Relaxed structures: Al0.6875Ga0.3125P/Al0.5625Ga0.4375P on GaP(110)

Each layer is strained to the substrate's lattice, and an alloy is one quasirandom cell.

A superlattice of the two layers (Al40Ga24P64), relaxed in r2SCAN:
128
Lattice="7.6863 0 0 0 10.87 0 0 0 30.9181" pbc="T T T"
Al 0 0.002 0.97
Al 3.843 0.001 0.968
P 1.921 4.075 0.967
P 5.765 4.071 0.966
Al 3.846 5.434 0.966
Al 7.684 5.437 0.964
P 1.922 9.508 0.967
P 5.764 9.51 0.968
P -0.001 1.355 2.904
P 3.843 1.355 2.9
Al 1.922 2.719 2.901
Al 5.764 2.719 2.901
P 0 6.789 2.898
P 3.842 6.792 2.9
Al 1.919 8.155 2.903
Ga 5.765 8.155 2.903
Al 3.842 0.003 4.835
P 1.921 4.077 4.832
P 5.766 4.075 4.833
Ga 3.845 5.442 4.835
Al 7.685 5.442 4.833
P 1.923 9.507 4.834
P 5.763 9.509 4.834
Ga -0.001 10.866 4.836
P -0.001 1.356 6.766
P 3.844 1.355 6.767
Al 1.922 2.72 6.764
Al 5.764 2.72 6.764
P 0 6.791 6.766
P 3.844 6.792 6.768
Ga 1.921 8.154 6.764
Ga 5.766 8.155 6.765
P 1.92 4.074 8.7
P 5.766 4.072 8.699
Al 3.845 5.437 8.702
Al 7.685 5.44 8.7
P 1.923 9.507 8.7
P 5.764 9.508 8.699
Al 0.001 10.868 8.699
Al 3.843 10.869 8.698
P 0 1.354 10.634
P 3.843 1.353 10.633
Al 1.923 2.72 10.635
Al 5.764 2.719 10.636
P 0 6.791 10.633
P 3.842 6.793 10.634
Al 1.92 8.155 10.634
Ga 5.765 8.155 10.634
Al 3.842 0.003 12.568
P 1.921 4.077 12.566
P 5.766 4.076 12.569
Ga 3.845 5.441 12.568
Al 7.685 5.442 12.566
P 1.924 9.507 12.566
P 5.762 9.508 12.565
Ga -0.001 10.866 12.568
P 0 1.358 14.497
P 3.844 1.356 14.5
Al 1.924 2.721 14.497
Al 5.763 2.72 14.499
P 0 6.79 14.499
P 3.844 6.793 14.499
Ga 1.921 8.154 14.498
Ga 5.766 8.154 14.495
Al -0.001 0.001 16.427
P 1.922 4.074 16.431
P 5.767 4.074 16.432
Al 0.001 5.441 16.434
Ga 3.846 5.437 16.43
P 1.923 9.508 16.432
P 5.765 9.506 16.43
Al 3.845 10.868 16.43
P 3.842 1.354 18.363
P 7.685 1.358 18.36
Al 1.924 2.721 18.366
Ga 5.759 2.722 18.367
P 0.001 6.792 18.367
P 3.843 6.79 18.364
Al 1.924 8.153 18.363
Al 5.763 8.151 18.363
Ga 3.847 0.006 20.298
Al 7.685 0.007 20.296
P 1.921 4.075 20.297
P 5.766 4.074 20.297
Al 0 5.438 20.298
Ga 3.845 5.433 20.297
P 1.923 9.512 20.293
P 5.765 9.51 20.294
P 0 1.36 22.226
P 3.843 1.357 22.229
Ga 1.925 2.721 22.226
Ga 5.761 2.721 22.226
P 3.841 6.79 22.226
P 7.685 6.793 22.226
Al 1.921 8.157 22.225
Ga 5.759 8.153 22.224
Al 3.845 0 24.158
Al 7.684 0.005 24.157
P 1.923 4.074 24.158
P 5.766 4.074 24.157
Al 0.001 5.438 24.156
Ga 3.847 5.434 24.156
P 1.922 9.51 24.158
P 5.765 9.508 24.158
P 3.843 1.356 26.089
P 7.684 1.359 26.089
Al 1.923 2.72 26.091
Ga 5.759 2.722 26.09
P 0 6.79 26.091
P 3.843 6.789 26.089
Al 1.923 8.154 26.09
Al 5.763 8.152 26.091
Ga 3.846 0.006 28.023
Al 7.685 0.008 28.023
P 1.921 4.075 28.022
P 5.766 4.074 28.02
Al 0 5.438 28.024
Ga 3.845 5.433 28.022
P 1.921 9.512 28.02
P 5.765 9.511 28.023
Ga 5.761 2.72 29.949
P 3.844 1.355 29.954
P 7.685 1.358 29.955
Ga 1.924 2.72 29.951
P 3.84 6.79 29.953
P 7.685 6.793 29.952
Al 1.921 8.157 29.95
Ga 5.759 8.154 29.953
